Relaxed structures: In0.75Ga0.25As0.5625P0.4375/In0.3125Al0.6875As0.9375P0.0625 on InP(001)

Each layer is strained to the substrate's lattice, and an alloy is one quasirandom cell.

A superlattice of the two layers (Al15As37Ga6In27P11), relaxed in r2SCAN:
96
Lattice="8.3226 0 0 0 8.3226 0 0 0 34.6764" pbc="T T T"
Ga 4.181 4.164 0.688
In 4.205 8.315 0.66
In 8.3 0.049 0.829
In 0.014 4.112 0.815
P 6.192 0.02 2.218
As 2.24 4.061 2.223
As 6.111 4.143 2.18
As 2.153 0.1 2.287
In 6.131 2.043 3.722
Ga 2.217 2.089 3.738
In 2.158 6.226 3.712
In 6.163 6.281 3.673
As 0.099 2.077 5.014
As 8.309 6.254 5.132
P 4.082 2.066 5.258
As 4.173 6.256 5.358
Ga 4.142 0.073 6.643
Ga 4.18 4.089 6.591
In 8.281 4.128 6.602
In 0.018 0.042 6.651
P 2.201 0.036 8.015
P 6.119 0.043 7.984
As 2.177 4.138 7.998
P 6.119 4.119 7.967
In 6.15 6.233 9.412
In 6.169 2.091 9.507
In 2.149 6.285 9.468
In 2.14 2.052 9.559
P 8.303 2.058 10.892
As 8.306 6.268 10.908
P 4.17 2.146 11.091
As 4.156 6.168 11.118
In 0.025 4.103 12.38
Ga 4.144 4.09 12.448
In 8.292 0.063 12.454
In 4.185 0.054 12.558
As 6.164 4.143 13.818
As 2.162 4.045 13.922
P 6.276 0.014 13.979
As 2.041 0.116 14.064
In 6.219 2.09 15.421
In 2.066 6.199 15.426
In 6.253 6.232 15.381
Ga 2.109 2.123 15.483
P 4.085 2.088 16.814
As 0.069 2.202 16.911
As 4.175 6.247 16.929
As 8.305 6.121 17.001
In 8.307 0.022 18.392
In 4.166 0.083 18.371
In 4.176 4.089 18.378
Al 8.305 4.138 18.434
As 1.999 4.069 19.831
As 2.086 0.091 19.915
As 6.318 4.147 19.92
As 6.226 0.01 19.987
Al 2.069 2.099 21.276
Al 6.252 2.091 21.305
In 2.116 6.22 21.323
Al 6.201 6.229 21.313
As 0.018 2.082 22.646
As 4.144 2.094 22.631
P 4.263 6.234 22.734
As 8.22 6.242 22.733
Al 0.004 0.023 24.019
Al 0.004 4.139 24.018
Al 4.165 4.181 23.99
Al 4.164 8.307 23.991
As 6.249 0.1 25.325
As 6.241 4.06 25.308
As 2.087 4.172 25.367
As 2.077 8.312 25.385
Al 2.069 2.091 26.741
Al 6.255 2.091 26.748
Al 2.063 6.231 26.762
In 6.269 6.231 26.766
As 4.17 2.079 28.037
As 8.313 2.164 28.135
As 4.063 6.244 28.154
As 0.106 6.156 28.25
Al 0.002 4.133 29.643
In 4.173 0.036 29.657
In 8.317 0.026 29.695
In 4.167 4.125 29.654
As 1.981 4.048 31.084
As 6.346 4.173 31.135
As 2.105 0.099 31.216
As 6.221 8.299 31.281
Al 6.254 2.117 32.519
Al 2.078 2.114 32.565
In 2.116 6.197 32.582
Al 6.213 6.19 32.607
As 8.316 2.078 33.864
As 4.179 2.198 33.87
P 4.256 6.118 33.987
As 8.238 6.242 33.999
